Relaxed structures: Im-3m Nb(100) on P42/mnm MgF2(100)

4 cells of Nb(100) on 3 of MgF2(100), with [01-1] along [010]; the film is strained by −1.6% and −2.5% in the plane and +2.6% along its normal. The learned potential PET-MAD placed the film on the substrate, for up to three pairs of terminations. DFT then relaxed up to 6 Å on each side of the interface, with the rest of the substrate held and the rest of the film rigid, and the same atoms of each slab alone.

The interface (F48Mg24Nb28), relaxed in r2SCAN+rVV10:
100
Lattice="0 4.5863 0 -9.08 0 0 0 0 43.2" pbc="T T F"
F -6.054 1.638 6.698
F -3.028 1.638 6.698
F -0.001 1.638 6.698
Mg -7.567 2.237 7.68
Mg -4.541 2.237 7.68
Mg -1.514 2.237 7.68
F -6.054 3.308 8.527
F -3.027 3.308 8.527
F 0 3.308 8.527
F -7.567 0.953 9.139
F -4.541 0.953 9.139
F -1.514 0.953 9.139
Mg -6.054 0.003 10.017
Mg -3.027 0.003 10.017
Mg -0.001 0.003 10.017
F -7.567 3.659 10.906
F -4.54 3.659 10.906
F -1.514 3.659 10.906
F -6.053 1.375 11.427
F -3.027 1.375 11.427
F 0 1.375 11.427
Mg -7.567 2.293 12.327
Mg -4.54 2.293 12.327
Mg -1.513 2.293 12.327
F -6.053 3.198 13.232
F -3.027 3.198 13.232
F 0 3.198 13.232
F -7.567 0.905 13.716
F -4.54 0.905 13.716
F -1.513 0.905 13.716
Mg -6.053 0 14.62
Mg -3.027 0 14.62
Mg 0 0 14.62
F -7.567 3.682 15.525
F -4.54 3.682 15.525
F -1.513 3.682 15.525
F -6.053 1.388 16.009
F -3.027 1.388 16.009
F 0 1.388 16.009
Mg -7.567 2.293 16.914
Mg -4.54 2.293 16.914
Mg -1.513 2.293 16.914
F -6.053 3.198 17.818
F -3.027 3.198 17.818
F 0 3.198 17.818
F -7.567 0.905 18.302
F -4.54 0.905 18.302
F -1.513 0.905 18.302
Mg -6.053 0 19.207
Mg -3.027 0 19.207
Mg 0 0 19.207
F -7.559 3.67 20.109
F -4.546 3.67 20.108
F -1.513 3.664 20.107
F -9.074 1.371 20.619
F -6.052 1.377 20.634
F -3.029 1.371 20.619
Mg -7.556 2.307 21.528
Mg -4.546 2.305 21.526
Mg -1.511 2.279 21.518
F -9.07 3.222 22.38
F -3.031 3.219 22.38
F -6.05 3.245 22.46
F -4.5 0.937 22.95
F -7.602 0.942 22.954
F -1.509 0.907 22.963
Mg -2.987 4.517 23.824
Mg -0.032 4.518 23.829
Mg -6.048 0.12 23.873
F -1.509 3.372 24.582
F -4.565 3.746 24.798
F -7.534 3.758 24.791
Nb -1.495 2.286 26.591
Nb -6 2.405 26.648
Nb -8.058 0.3 26.708
Nb -3.967 0.302 26.701
Nb -1.454 0.182 28.285
Nb -8.283 2.525 28.335
Nb -3.712 2.528 28.338
Nb -5.999 0.22 28.4
Nb -8.277 0.235 30.008
Nb -3.703 0.236 30.01
Nb -5.99 2.512 30.03
Nb -1.451 2.518 29.951
Nb -5.987 0.229 31.688
Nb -1.448 0.229 31.688
Nb -8.258 2.522 31.688
Nb -3.717 2.522 31.688
Nb -8.257 0.229 33.382
Nb -3.717 0.229 33.382
Nb -5.987 2.522 33.382
Nb -1.447 2.522 33.382
Nb -5.988 0.227 35.066
Nb -1.448 0.227 35.066
Nb -8.258 2.52 35.066
Nb -3.718 2.52 35.066
Nb -8.261 0.224 36.596
Nb -3.721 0.224 36.596
Nb -5.991 2.517 36.596
Nb -1.451 2.517 36.596

The strained slab of Im-3m Nb(100) alone (Nb28), relaxed in r2SCAN+rVV10:
28
Lattice="0 4.5863 0 -9.08 0 0 0 0 23.04" pbc="T T F"
Nb -8.216 0.206 6.574
Nb -3.676 0.206 6.574
Nb -5.946 2.499 6.574
Nb -1.406 2.499 6.574
Nb -5.946 0.209 8.152
Nb -1.406 0.209 8.152
Nb -8.216 2.502 8.152
Nb -3.676 2.502 8.152
Nb -8.216 0.21 9.81
Nb -3.676 0.21 9.81
Nb -5.946 2.503 9.81
Nb -1.406 2.503 9.81
Nb -5.945 0.211 11.518
Nb -1.405 0.211 11.518
Nb -8.215 2.505 11.518
Nb -3.675 2.505 11.518
Nb -8.215 0.211 13.212
Nb -3.675 0.211 13.212
Nb -5.945 2.505 13.212
Nb -1.405 2.505 13.212
Nb -5.946 0.21 14.896
Nb -1.406 0.21 14.896
Nb -8.216 2.503 14.896
Nb -3.676 2.503 14.896
Nb -8.219 0.207 16.426
Nb -3.679 0.207 16.426
Nb -5.949 2.5 16.426
Nb -1.409 2.5 16.426
